Relaxed structures from a DFT study of these cases:
- a 2-atom Sb cluster on a free monolayer of MoS2, with one top S in 16 missing
- a single Sb adatom on a free monolayer of MoS2, with one top S in 16 missing
- a 3-atom Sb cluster on a free monolayer of MoS2, with one top S in 16 missing
- a 4-atom Sb cluster on a free monolayer of MoS2, with one top S in 16 missing
- a 5-atom Sb cluster on a free monolayer of MoS2, with one top S in 16 missing
- a 6-atom Sb cluster on a free monolayer of MoS2, with one top S in 16 missing

They can include metastable forms and reference structures, such as a clean host or a free molecule. Learned potentials proposed many of the starting structures, and made any amorphous part.

A slab (Mo16S31Sb, net moment 1 μB), relaxed in r2SCAN+rVV10 with the first atom held:
48
Lattice="12.6927 0 0 -6.3464 10.9922 0 0 0 21.7" pbc="T T F"
S 1.587 0.916 2.052
S 4.747 6.388 2.049
S 4.765 0.9 2.062
S 7.939 0.899 2.071
S 11.106 0.899 2.061
S 6.351 3.648 2.064
S 9.514 3.65 2.071
S -0.009 3.652 2.064
S 3.168 3.652 2.051
S -1.599 6.403 2.077
S 1.577 6.402 2.061
S 7.928 6.405 2.077
S -3.179 9.146 2.075
S -0.003 9.149 2.068
S 3.171 9.147 2.056
S 6.354 9.143 2.103
Mo 0.014 1.818 3.619
Mo 3.175 1.826 3.609
Mo 6.348 1.817 3.62
Mo 9.524 1.816 3.626
Mo -1.591 4.567 3.625
Mo 1.582 4.567 3.611
Mo 4.753 4.561 3.609
Mo 7.929 4.565 3.626
Mo -3.181 7.321 3.636
Mo -0.005 7.316 3.623
Mo 3.177 7.302 3.616
Mo 6.303 7.298 3.624
Mo -4.759 10.103 3.628
Mo -1.586 10.066 3.623
Mo 1.589 10.057 3.624
Mo 4.763 10.051 3.602
S 1.596 0.932 5.185
S 4.759 0.908 5.171
S 7.934 0.9 5.177
S 11.129 0.887 5.171
S 6.34 3.648 5.172
S 9.519 3.65 5.182
S 0.001 3.653 5.172
S 3.168 3.652 5.167
S -1.588 6.399 5.18
S 1.583 6.395 5.171
S 4.735 6.378 5.183
S 7.915 6.408 5.183
S -0.001 9.145 5.179
S 3.188 9.129 5.171
S -3.181 9.157 5.185
Sb 6.382 9.131 5.715

A slab (Mo16S31Sb, net moment 1 μB), relaxed in PBEsol with the first atom held:
48
Lattice="12.6927 0 0 -6.3464 10.9922 0 0 0 21.7" pbc="T T F"
S 1.587 0.916 2.052
S 4.746 6.386 2.048
S 4.764 0.9 2.065
S 7.937 0.899 2.075
S 11.102 0.899 2.064
S 6.35 3.646 2.067
S 9.514 3.648 2.073
S -0.01 3.651 2.065
S 3.167 3.651 2.054
S -1.6 6.402 2.078
S 1.577 6.4 2.063
S 7.927 6.401 2.076
S -3.178 9.145 2.074
S -0.004 9.148 2.07
S 3.167 9.147 2.058
S 6.352 9.142 2.103
Mo 0.012 1.816 3.612
Mo 3.173 1.825 3.604
Mo 6.346 1.817 3.616
Mo 9.523 1.816 3.622
Mo -1.592 4.566 3.619
Mo 1.581 4.566 3.606
Mo 4.751 4.561 3.604
Mo 7.929 4.564 3.62
Mo -3.182 7.32 3.628
Mo -0.005 7.314 3.616
Mo 3.177 7.303 3.608
Mo 6.304 7.293 3.612
Mo -4.756 10.102 3.616
Mo -1.587 10.063 3.617
Mo 1.586 10.056 3.619
Mo 4.758 10.052 3.595
S 1.592 0.927 5.17
S 4.756 0.906 5.158
S 7.931 0.899 5.163
S 11.129 0.886 5.155
S 6.338 3.648 5.159
S 0 3.651 5.158
S 3.167 3.651 5.153
S 9.518 3.65 5.168
S -1.589 6.398 5.165
S 1.584 6.395 5.156
S 4.735 6.381 5.168
S 7.913 6.409 5.165
S -0.003 9.143 5.166
S 3.187 9.128 5.156
S -3.185 9.156 5.168
Sb 6.377 9.133 5.693

A slab (Mo16S31Sb, net moment 1 μB), relaxed in rev-vdW-DF2 with the first atom held:
48
Lattice="12.6927 0 0 -6.3464 10.9922 0 0 0 21.7" pbc="T T F"
S 1.587 0.916 2.052
S 4.749 6.391 2.049
S 4.764 0.902 2.061
S 7.939 0.901 2.07
S 11.105 0.899 2.064
S -0.009 3.654 2.063
S 3.168 3.654 2.051
S 6.35 3.651 2.063
S 9.515 3.652 2.07
S -1.6 6.405 2.075
S 1.579 6.404 2.061
S 7.926 6.407 2.076
S -3.18 9.149 2.075
S 3.172 9.15 2.058
S 6.354 9.145 2.102
S -0.003 9.15 2.067
Mo 0.014 1.82 3.631
Mo 3.175 1.828 3.62
Mo 6.347 1.82 3.63
Mo 9.524 1.819 3.637
Mo -1.591 4.57 3.636
Mo 1.582 4.569 3.623
Mo 4.752 4.563 3.621
Mo 7.929 4.567 3.636
Mo -3.181 7.323 3.646
Mo -0.005 7.318 3.633
Mo 3.177 7.305 3.627
Mo 6.304 7.301 3.636
Mo -4.76 10.104 3.64
Mo -1.586 10.068 3.633
Mo 1.588 10.06 3.635
Mo 4.764 10.052 3.617
S 1.595 0.933 5.209
S 4.759 0.91 5.193
S 7.932 0.903 5.198
S 11.128 0.892 5.194
S 6.34 3.65 5.194
S 0 3.655 5.195
S 3.168 3.654 5.189
S 9.519 3.653 5.204
S -1.588 6.401 5.203
S 1.583 6.397 5.193
S 4.735 6.381 5.207
S 7.916 6.409 5.204
S -0.002 9.147 5.201
S 3.185 9.131 5.195
S -3.18 9.159 5.207
Sb 6.374 9.137 5.747

A slab (Mo16S31Sb2), relaxed in r2SCAN+rVV10 with the first atom held:
49
Lattice="12.6927 0 0 -6.3464 10.9922 0 0 0 21.7" pbc="T T F"
S 1.587 0.916 2.052
S -0.01 9.148 2.049
S 4.76 0.91 2.05
S 7.93 0.915 2.059
S 11.101 0.909 2.098
S -0.013 3.667 2.054
S 3.168 3.669 2.052
S 6.343 3.663 2.067
S 9.506 3.659 2.073
S -1.617 6.407 2.075
S 1.573 6.405 2.054
S 4.765 6.413 2.086
S 7.905 6.418 2.108
S -3.187 9.143 2.083
S 3.163 9.139 2.05
S 6.347 9.141 2.18
Mo 0.033 1.843 3.61
Mo 3.175 1.836 3.603
Mo 6.339 1.824 3.615
Mo 9.487 1.835 3.636
Mo -1.597 4.572 3.625
Mo 1.574 4.577 3.61
Mo 4.748 4.569 3.623
Mo 7.925 4.567 3.635
Mo -0.013 7.319 3.613
Mo 3.151 7.313 3.62
Mo 4.706 10.045 3.638
Mo -4.734 10.124 3.648
Mo -1.584 10.071 3.609
Mo 1.575 10.064 3.604
Mo -3.186 7.322 3.652
Mo 6.309 7.288 3.698
S 4.754 0.911 5.162
S 7.91 0.899 5.175
S 11.114 0.91 5.158
S 1.605 0.961 5.186
S 6.331 3.647 5.179
S -0.001 3.663 5.173
S 3.16 3.657 5.167
S 9.51 3.663 5.189
S -1.586 6.403 5.184
S 1.564 6.4 5.171
S 4.703 6.37 5.208
S 7.936 6.373 5.21
S 3.132 9.133 5.174
S -3.15 9.172 5.19
S -0.005 9.152 5.165
Sb 6.375 9.179 5.705
Sb 11.602 0.074 7.427

A slab (Mo16S31Sb2, net moment 2 μB), relaxed in r2SCAN+rVV10 with the first atom held:
49
Lattice="12.6927 0 0 -6.3464 10.9922 0 0 0 21.7" pbc="T T F"
S 1.587 0.916 2.052
S 4.763 0.908 2.033
S 7.939 0.909 2.034
S 0.005 3.653 2.046
S 3.173 3.66 2.034
S 6.351 3.659 2.034
S 9.529 3.66 2.034
S -1.585 6.408 2.046
S 1.595 6.408 2.046
S 0.005 9.148 2.034
S 11.115 0.916 2.052
S 4.757 6.406 2.052
S 7.945 6.406 2.052
S -3.165 9.147 2.052
S 3.175 9.147 2.052
S 6.351 9.154 2.166
Mo 0.005 1.833 3.614
Mo 3.182 1.835 3.592
Mo 6.351 1.825 3.586
Mo 9.52 1.835 3.592
Mo -1.581 4.574 3.597
Mo 1.59 4.574 3.597
Mo 4.758 4.565 3.592
Mo 7.944 4.565 3.592
Mo -3.162 7.318 3.614
Mo 0.005 7.32 3.597
Mo 3.171 7.318 3.615
Mo 6.351 7.255 3.632
Mo -4.697 10.103 3.632
Mo -1.571 10.068 3.592
Mo 1.581 10.068 3.592
Mo 4.706 10.103 3.633
S 4.772 0.914 5.143
S 7.93 0.914 5.143
S 6.351 3.649 5.143
S 1.613 0.949 5.173
S 11.089 0.949 5.174
S 0.005 3.669 5.158
S 3.177 3.658 5.151
S 9.525 3.658 5.151
S -1.572 6.4 5.158
S 1.581 6.4 5.158
S 4.741 6.367 5.174
S 7.961 6.367 5.174
S -3.123 9.152 5.173
S 0.005 9.152 5.151
S 3.132 9.152 5.174
Sb 6.351 9.154 5.532
Sb 6.357 9.152 8.225

A slab (Mo16S31Sb2), relaxed in PBEsol with the first atom held:
49
Lattice="12.6927 0 0 -6.3464 10.9922 0 0 0 21.7" pbc="T T F"
S 1.587 0.916 2.052
S 4.756 0.91 2.053
S 7.926 0.914 2.06
S 11.096 0.908 2.099
S -0.016 3.669 2.054
S 3.164 3.667 2.053
S 6.339 3.662 2.067
S 9.503 3.659 2.071
S -1.62 6.409 2.075
S 1.571 6.406 2.056
S 4.761 6.411 2.084
S 7.9 6.417 2.106
S -3.188 9.145 2.082
S -0.011 9.148 2.05
S 3.159 9.14 2.051
S 6.345 9.138 2.174
Mo 0.031 1.845 3.601
Mo 3.17 1.835 3.599
Mo 6.335 1.824 3.608
Mo 9.481 1.836 3.627
Mo -1.601 4.572 3.616
Mo 1.571 4.578 3.603
Mo 4.744 4.568 3.614
Mo 7.921 4.566 3.625
Mo -3.189 7.323 3.643
Mo -0.015 7.32 3.606
Mo 3.15 7.314 3.613
Mo 4.704 10.044 3.627
Mo -4.734 10.125 3.636
Mo -1.585 10.071 3.602
Mo 1.574 10.064 3.599
Mo 6.305 7.284 3.684
S 4.75 0.911 5.148
S 11.111 0.912 5.132
S 7.905 0.9 5.16
S 1.594 0.958 5.175
S 6.327 3.647 5.163
S -0.003 3.664 5.156
S 3.155 3.658 5.153
S 9.507 3.665 5.172
S -1.589 6.404 5.168
S 1.562 6.401 5.155
S 4.699 6.369 5.191
S 7.933 6.373 5.191
S 3.134 9.137 5.164
S -3.152 9.172 5.173
S -0.007 9.151 5.152
Sb 6.381 9.169 5.677
Sb 11.591 0.053 7.386

A slab (Mo16S31Sb2), relaxed in rev-vdW-DF2 with the first atom held:
49
Lattice="12.6927 0 0 -6.3464 10.9922 0 0 0 21.7" pbc="T T F"
S 1.587 0.916 2.052
S -0.009 9.152 2.05
S 4.758 0.913 2.051
S 7.928 0.917 2.057
S 11.101 0.908 2.098
S -0.014 3.67 2.053
S 3.166 3.67 2.052
S 6.342 3.666 2.064
S 9.506 3.663 2.069
S -1.617 6.412 2.074
S 1.573 6.409 2.055
S 4.763 6.416 2.082
S 7.903 6.423 2.105
S -3.189 9.149 2.083
S 3.166 9.145 2.052
S 6.348 9.144 2.172
Mo 0.034 1.847 3.62
Mo 3.172 1.838 3.616
Mo 6.338 1.827 3.625
Mo 9.484 1.839 3.643
Mo -1.598 4.575 3.634
Mo 1.573 4.581 3.621
Mo 4.747 4.572 3.632
Mo 7.924 4.57 3.642
Mo -0.012 7.323 3.624
Mo 3.153 7.317 3.632
Mo -1.583 10.075 3.62
Mo 1.578 10.068 3.617
Mo -3.187 7.327 3.661
Mo 6.305 7.293 3.703
Mo 4.711 10.044 3.651
Mo -4.737 10.127 3.659
S 4.753 0.915 5.185
S 7.909 0.904 5.197
S 11.11 0.919 5.169
S 1.599 0.963 5.213
S -0.002 3.667 5.194
S 3.158 3.66 5.189
S 6.33 3.651 5.2
S 9.509 3.667 5.209
S -1.587 6.406 5.205
S 1.564 6.404 5.193
S 4.703 6.373 5.229
S 7.934 6.376 5.228
S 3.136 9.138 5.201
S -3.149 9.175 5.212
S -0.004 9.155 5.189
Sb 6.386 9.17 5.742
Sb 11.576 0.086 7.462

A slab (Mo16S31Sb2, net moment 2 μB), relaxed in PBEsol with the first atom held:
49
Lattice="12.6927 0 0 -6.3464 10.9922 0 0 0 21.7" pbc="T T F"
S 1.587 0.916 2.052
S 4.762 0.91 2.032
S 7.938 0.91 2.032
S 0.004 3.653 2.046
S 3.172 3.662 2.032
S 6.35 3.661 2.032
S 9.529 3.662 2.032
S -1.588 6.41 2.046
S 1.596 6.41 2.046
S 0.004 9.149 2.032
S 11.113 0.915 2.052
S 4.758 6.407 2.052
S 7.943 6.407 2.052
S -3.167 9.149 2.052
S 3.175 9.149 2.052
S 6.35 9.155 2.167
Mo 0.004 1.833 3.607
Mo 3.181 1.837 3.583
Mo 6.35 1.827 3.576
Mo 9.519 1.837 3.583
Mo -1.582 4.575 3.588
Mo 1.589 4.575 3.588
Mo 4.757 4.566 3.583
Mo 7.944 4.566 3.583
Mo -3.164 7.32 3.607
Mo 0.004 7.322 3.588
Mo 3.172 7.32 3.607
Mo 6.35 7.255 3.624
Mo -4.697 10.105 3.624
Mo -1.572 10.069 3.583
Mo 1.58 10.069 3.583
Mo 4.705 10.105 3.624
S 4.771 0.915 5.126
S 7.929 0.915 5.126
S 6.35 3.65 5.126
S 0.004 3.67 5.141
S 3.176 3.659 5.134
S 9.524 3.659 5.134
S -1.573 6.401 5.141
S 1.581 6.401 5.141
S 0.004 9.154 5.134
S 1.613 0.951 5.157
S 11.088 0.951 5.158
S 4.74 6.367 5.157
S 7.96 6.367 5.157
S -3.124 9.155 5.157
S 3.131 9.154 5.158
Sb 6.351 9.155 5.529
Sb 6.353 9.153 8.21

A slab (Mo16S31Sb2, net moment 2 μB), relaxed in rev-vdW-DF2 with the first atom held:
49
Lattice="12.6927 0 0 -6.3464 10.9922 0 0 0 21.7" pbc="T T F"
S 1.587 0.916 2.052
S 4.761 0.911 2.031
S 7.941 0.911 2.032
S 0.004 3.656 2.044
S 3.173 3.664 2.032
S 6.35 3.665 2.032
S 9.528 3.663 2.033
S -1.587 6.412 2.045
S 1.595 6.412 2.044
S 0.004 9.152 2.033
S 11.113 0.916 2.052
S 4.76 6.41 2.052
S 7.941 6.411 2.052
S -3.168 9.153 2.052
S 3.177 9.153 2.052
S 6.35 9.158 2.164
Mo 0.004 1.835 3.624
Mo 3.182 1.839 3.602
Mo 6.35 1.829 3.593
Mo 9.519 1.839 3.603
Mo -1.582 4.578 3.606
Mo 1.59 4.578 3.607
Mo 4.758 4.569 3.603
Mo 7.943 4.569 3.603
Mo -3.164 7.322 3.625
Mo 0.004 7.324 3.607
Mo 3.173 7.322 3.624
Mo 6.351 7.263 3.645
Mo -4.701 10.105 3.645
Mo -1.572 10.072 3.603
Mo 1.58 10.072 3.603
Mo 4.71 10.105 3.645
S 4.773 0.919 5.164
S 7.928 0.918 5.164
S 1.612 0.954 5.195
S 11.089 0.954 5.196
S 0.004 3.672 5.179
S 3.175 3.662 5.172
S 6.351 3.651 5.164
S 9.525 3.662 5.172
S -1.573 6.404 5.179
S 1.582 6.404 5.179
S 4.74 6.371 5.196
S 7.961 6.37 5.196
S -3.123 9.156 5.196
S 0.004 9.156 5.172
S 3.132 9.155 5.196
Sb 6.351 9.157 5.581
Sb 6.354 9.156 8.285

A slab (Mo16S31Sb3, net moment 1 μB), relaxed in r2SCAN+rVV10 with the first atom held:
50
Lattice="12.6927 0 0 -6.3464 10.9922 0 0 0 21.7" pbc="T T F"
S 1.587 0.916 2.052
S 4.759 0.895 2.094
S 7.93 0.89 2.106
S 11.094 0.853 2.106
S -0.015 3.634 2.101
S 3.164 3.645 2.091
S 6.34 3.639 2.104
S 9.505 3.633 2.108
S -1.604 6.384 2.101
S 1.579 6.388 2.099
S 4.771 6.392 2.099
S 7.891 6.4 2.107
S -3.159 9.127 2.053
S -0.001 9.132 2.092
S 3.187 9.149 2.101
S 6.344 9.132 2.111
Mo -0.004 1.787 3.646
Mo 3.162 1.808 3.642
Mo -3.196 7.312 3.647
Mo -1.593 10.048 3.638
Mo -4.74 10.079 3.565
Mo 6.341 1.806 3.658
Mo 9.515 1.795 3.663
Mo 4.749 4.549 3.653
Mo -1.598 4.553 3.658
Mo 1.577 4.552 3.652
Mo 7.917 4.557 3.661
Mo -0.011 7.303 3.653
Mo 3.168 7.301 3.658
Mo 6.294 7.336 3.666
Mo 1.576 10.048 3.653
Mo 4.78 10.001 3.665
S 1.567 0.853 5.185
S 4.744 0.885 5.2
S 7.924 0.887 5.218
S 11.123 0.852 5.201
S -0.01 3.626 5.204
S 3.159 3.631 5.208
S 6.337 3.636 5.218
S 9.512 3.638 5.216
S -1.608 6.392 5.205
S 1.571 6.383 5.214
S 4.749 6.391 5.198
S 7.902 6.42 5.198
S -3.221 9.15 5.177
S -0.018 9.134 5.207
S 3.179 9.132 5.192
Sb 6.406 9.121 6.829
Sb 5.247 6.948 8.147
Sb 3.961 9.294 8.151

A slab (Mo16S31Sb3, net moment 1 μB), relaxed in r2SCAN+rVV10 with the first atom held:
50
Lattice="12.6927 0 0 -6.3464 10.9922 0 0 0 21.7" pbc="T T F"
S 1.587 0.916 2.052
S 4.75 0.918 2.074
S 7.923 0.916 2.074
S 11.092 0.902 2.054
S -0.016 3.668 2.07
S 3.159 3.666 2.071
S 6.335 3.663 2.074
S 9.506 3.664 2.072
S -1.616 6.423 2.083
S 1.57 6.415 2.07
S 4.755 6.403 2.052
S 7.906 6.419 2.076
S -3.198 9.171 2.077
S -0.012 9.163 2.073
S 3.173 9.171 2.054
S 6.354 9.15 2.091
Mo -0.001 1.823 3.615
Mo 3.159 1.836 3.627
Mo 6.334 1.833 3.631
Mo 9.507 1.827 3.625
Mo -1.604 4.582 3.629
Mo 1.572 4.582 3.626
Mo 4.744 4.581 3.627
Mo 7.917 4.577 3.627
Mo -3.206 7.341 3.639
Mo -0.015 7.333 3.629
Mo 3.175 7.325 3.615
Mo 6.285 7.326 3.614
Mo -4.794 10.122 3.614
Mo -1.597 10.082 3.627
Mo 1.58 10.081 3.625
Mo 4.781 10.059 3.593
S 11.12 0.871 5.14
S 3.214 9.162 5.14
S 1.562 0.926 5.193
S 4.746 0.92 5.184
S 7.922 0.916 5.187
S -0.016 3.66 5.177
S 3.157 3.668 5.183
S 6.331 3.665 5.184
S 9.508 3.662 5.184
S -1.608 6.419 5.184
S 1.577 6.419 5.177
S 4.734 6.42 5.193
S 7.885 6.424 5.169
S -3.212 9.187 5.169
S -0.009 9.162 5.184
Sb 6.573 9.024 6.72
Sb 11.79 0.252 7.952
Sb 4.086 8.891 7.952

A slab (Mo16S31Sb3, net moment 1 μB), relaxed in r2SCAN+rVV10 with the first atom held:
50
Lattice="12.6927 0 0 -6.3464 10.9922 0 0 0 21.7" pbc="T T F"
S 1.587 0.916 2.052
S 4.763 0.901 2.038
S 7.936 0.902 2.039
S 3.173 3.662 2.04
S 6.351 3.657 2.042
S 9.526 3.66 2.045
S 0.003 9.143 2.045
S 11.118 0.917 2.073
S 0.005 3.656 2.053
S -1.587 6.401 2.058
S 1.591 6.403 2.054
S 4.759 6.404 2.062
S 7.941 6.403 2.066
S -3.167 9.138 2.062
S 3.171 9.135 2.055
S 6.351 9.144 2.165
Mo 0.025 1.844 3.621
Mo 3.184 1.832 3.592
Mo 6.348 1.82 3.591
Mo 9.503 1.838 3.603
Mo -1.58 4.568 3.611
Mo 1.589 4.573 3.607
Mo 4.758 4.563 3.6
Mo 7.941 4.562 3.605
Mo -3.164 7.311 3.626
Mo 0.003 7.315 3.608
Mo 3.169 7.309 3.621
Mo 6.349 7.257 3.646
Mo -4.708 10.101 3.632
Mo -1.575 10.064 3.601
Mo 1.582 10.062 3.601
Mo 4.71 10.081 3.636
S 4.768 0.91 5.148
S 11.085 0.93 5.141
S 1.624 0.942 5.174
S 7.92 0.906 5.152
S 6.346 3.644 5.152
S 0.01 3.671 5.174
S 3.179 3.651 5.156
S 9.52 3.658 5.165
S -1.573 6.396 5.171
S 1.582 6.397 5.167
S 4.738 6.363 5.184
S 7.958 6.366 5.185
S 0.002 9.149 5.161
S 3.138 9.142 5.18
S -3.138 9.15 5.181
Sb 6.346 9.153 5.568
Sb 10.703 0.84 7.673
Sb 6.435 10.214 8.155

A slab (Mo16S31Sb3, net moment 1 μB), relaxed in r2SCAN+rVV10 with the first atom held:
50
Lattice="12.6927 0 0 -6.3464 10.9922 0 0 0 21.7" pbc="T T F"
S 1.587 0.916 2.052
S 4.763 0.907 2.034
S 7.936 0.907 2.029
S 11.121 0.921 2.044
S 0.006 3.656 2.039
S 3.173 3.657 2.03
S 6.352 3.658 2.029
S 9.529 3.664 2.028
S -1.586 6.412 2.045
S 1.592 6.405 2.037
S 4.759 6.402 2.043
S 0.005 9.151 2.034
S 7.945 6.412 2.054
S -3.163 9.146 2.055
S 3.177 9.147 2.057
S 6.357 9.155 2.164
Mo 0.007 1.84 3.609
Mo 3.182 1.834 3.591
Mo 6.351 1.826 3.585
Mo 9.52 1.836 3.583
Mo -1.579 4.576 3.593
Mo 1.59 4.573 3.592
Mo 4.759 4.563 3.586
Mo 7.943 4.567 3.588
Mo -3.16 7.32 3.616
Mo 0.007 7.322 3.595
Mo 3.174 7.301 3.602
Mo 6.342 7.257 3.634
Mo -4.696 10.105 3.636
Mo -1.572 10.069 3.594
Mo 1.575 10.075 3.593
Mo 4.724 10.109 3.63
S 4.771 0.916 5.144
S 7.932 0.922 5.142
S 3.178 3.657 5.147
S 6.351 3.651 5.139
S 9.526 3.658 5.144
S 3.16 9.149 5.14
S 1.61 0.952 5.176
S 11.092 0.959 5.163
S 0.005 3.672 5.155
S -1.57 6.399 5.157
S 1.583 6.397 5.154
S 4.739 6.363 5.171
S 7.958 6.367 5.172
S -3.122 9.152 5.177
S 0.004 9.153 5.153
Sb 6.372 9.154 5.547
Sb 3.311 8.534 7.768
Sb 5.726 9.58 8.192

A slab (Mo16S31Sb3, net moment 1 μB), relaxed in PBEsol with the first atom held:
50
Lattice="12.6927 0 0 -6.3464 10.9922 0 0 0 21.7" pbc="T T F"
S 1.587 0.916 2.052
S 4.761 0.913 2.031
S 7.938 0.915 2.032
S 0.003 3.66 2.049
S 3.169 3.669 2.031
S 6.351 3.668 2.031
S 9.527 3.671 2.036
S 1.594 6.415 2.049
S -0.001 9.154 2.036
S 11.115 0.933 2.05
S -1.592 6.417 2.053
S 4.762 6.415 2.052
S 7.941 6.416 2.058
S 3.165 9.148 2.051
S -3.171 9.155 2.058
S 6.351 9.159 2.171
Mo 0.006 1.838 3.608
Mo 3.182 1.843 3.581
Mo 6.348 1.833 3.576
Mo 9.514 1.844 3.583
Mo -1.583 4.581 3.593
Mo 1.589 4.581 3.591
Mo 4.757 4.57 3.581
Mo 7.941 4.574 3.587
Mo -3.17 7.328 3.616
Mo 0.003 7.328 3.593
Mo 3.173 7.323 3.608
Mo 6.347 7.265 3.628
Mo -4.702 10.111 3.628
Mo -1.576 10.076 3.587
Mo 1.576 10.079 3.583
Mo 4.7 10.113 3.613
S 4.77 0.923 5.127
S 7.924 0.923 5.128
S 0.005 3.674 5.145
S 3.177 3.664 5.132
S 6.348 3.655 5.127
S 9.521 3.665 5.136
S -1.575 6.407 5.146
S 1.582 6.407 5.145
S 0.002 9.161 5.136
S 11.089 0.945 5.154
S 1.619 0.953 5.154
S 4.746 6.368 5.154
S 7.953 6.375 5.162
S -3.13 9.165 5.162
S 3.142 9.164 5.154
Sb 6.313 9.182 5.597
Sb 4.784 8.504 7.884
Sb 6.136 10.841 7.886

A slab (Mo16S31Sb3, net moment 1 μB), relaxed in rev-vdW-DF2 with the first atom held:
50
Lattice="12.6927 0 0 -6.3464 10.9922 0 0 0 21.7" pbc="T T F"
S 1.587 0.916 2.052
S 4.763 0.915 2.031
S 7.94 0.919 2.031
S 0.002 3.664 2.049
S 3.171 3.673 2.029
S 6.354 3.673 2.031
S 9.527 3.676 2.037
S 1.593 6.42 2.049
S -0.001 9.158 2.038
S 11.116 0.93 2.055
S -1.592 6.422 2.056
S 4.765 6.421 2.051
S 7.941 6.422 2.06
S -3.173 9.159 2.061
S 3.171 9.155 2.054
S 6.349 9.166 2.174
Mo 0.007 1.842 3.627
Mo 3.184 1.847 3.597
Mo 6.35 1.837 3.594
Mo 9.516 1.848 3.603
Mo -1.583 4.585 3.614
Mo 1.589 4.585 3.609
Mo 4.758 4.573 3.599
Mo 7.941 4.579 3.609
Mo -3.17 7.333 3.638
Mo 0.003 7.332 3.614
Mo 3.173 7.328 3.626
Mo 6.349 7.274 3.649
Mo -1.575 10.08 3.609
Mo 1.577 10.082 3.603
Mo 4.704 10.114 3.647
Mo -4.706 10.111 3.652
S 4.772 0.928 5.166
S 7.926 0.927 5.167
S 1.624 0.96 5.188
S 11.087 0.957 5.195
S 0.006 3.678 5.185
S 3.178 3.667 5.17
S 6.348 3.658 5.166
S 9.522 3.668 5.177
S -1.574 6.411 5.188
S 1.584 6.41 5.184
S 4.746 6.37 5.187
S 7.952 6.381 5.204
S -3.13 9.169 5.205
S 0.004 9.165 5.177
S 3.133 9.165 5.195
Sb 6.315 9.185 5.653
Sb 4.91 8.434 8.037
Sb 6.251 10.803 8.028

A slab (Mo16S31Sb3, net moment 1 μB), relaxed in PBEsol with the first atom held:
50
Lattice="12.6927 0 0 -6.3464 10.9922 0 0 0 21.7" pbc="T T F"
S 1.587 0.916 2.052
S 4.763 0.902 2.035
S 7.932 0.902 2.032
S 3.172 3.662 2.036
S 6.35 3.657 2.037
S 9.527 3.664 2.036
S 0.004 9.142 2.041
S 11.12 0.917 2.067
S 0.007 3.655 2.05
S -1.587 6.403 2.054
S 1.594 6.405 2.051
S 4.76 6.405 2.059
S 7.94 6.405 2.061
S -3.167 9.14 2.059
S 3.171 9.136 2.052
S 6.353 9.143 2.161
Mo 0.024 1.845 3.614
Mo 3.184 1.833 3.582
Mo 6.348 1.821 3.579
Mo 9.501 1.84 3.582
Mo -1.58 4.569 3.597
Mo 1.591 4.574 3.596
Mo 4.758 4.563 3.588
Mo 7.941 4.563 3.59
Mo -3.164 7.312 3.614
Mo 0.004 7.316 3.596
Mo 3.171 7.311 3.611
Mo 6.349 7.258 3.634
Mo -4.709 10.101 3.621
Mo -1.574 10.065 3.589
Mo 1.583 10.063 3.59
Mo 4.711 10.081 3.621
S 4.769 0.91 5.129
S 7.925 0.908 5.131
S 11.077 0.93 5.109
S 6.347 3.646 5.131
S 3.18 3.653 5.138
S 9.52 3.657 5.142
S 1.582 6.398 5.149
S 0.003 9.149 5.141
S 1.623 0.94 5.159
S 0.01 3.675 5.155
S -1.573 6.396 5.15
S 4.74 6.364 5.163
S 7.958 6.366 5.163
S 3.141 9.147 5.163
S -3.139 9.15 5.16
Sb 6.346 9.157 5.564
Sb 10.63 0.861 7.605
Sb 6.436 10.364 8.098

A slab (Mo16S31Sb3, net moment 1 μB), relaxed in rev-vdW-DF2 with the first atom held:
50
Lattice="12.6927 0 0 -6.3464 10.9922 0 0 0 21.7" pbc="T T F"
S 1.587 0.916 2.052
S 4.761 0.905 2.031
S 7.938 0.903 2.031
S 0.007 3.661 2.048
S 3.173 3.667 2.034
S 6.351 3.664 2.033
S 9.528 3.666 2.035
S 0.006 9.147 2.041
S 11.118 0.915 2.066
S -1.585 6.407 2.052
S 1.594 6.409 2.05
S 4.763 6.411 2.059
S 7.939 6.41 2.059
S -3.168 9.146 2.059
S 3.178 9.143 2.059
S 6.352 9.152 2.164
Mo 0.022 1.848 3.628
Mo 3.186 1.837 3.598
Mo 6.348 1.825 3.591
Mo 9.503 1.843 3.602
Mo -1.579 4.574 3.615
Mo 1.591 4.577 3.614
Mo 4.76 4.566 3.606
Mo 7.942 4.566 3.607
Mo -3.164 7.317 3.631
Mo 0.005 7.32 3.615
Mo 3.173 7.314 3.629
Mo -4.712 10.102 3.645
Mo -1.573 10.069 3.607
Mo 1.584 10.067 3.61
Mo 6.352 7.268 3.654
Mo 4.719 10.085 3.653
S 1.622 0.95 5.193
S 4.771 0.916 5.164
S 7.921 0.914 5.167
S 11.081 0.942 5.151
S 6.349 3.647 5.166
S 0.01 3.676 5.191
S 3.18 3.657 5.175
S 9.521 3.663 5.179
S -1.573 6.401 5.187
S 1.583 6.402 5.186
S 4.741 6.368 5.2
S 7.962 6.369 5.199
S 3.139 9.145 5.204
S -3.135 9.152 5.199
S 0.003 9.153 5.18
Sb 6.354 9.155 5.622
Sb 10.676 0.945 7.723
Sb 6.477 10.415 8.193
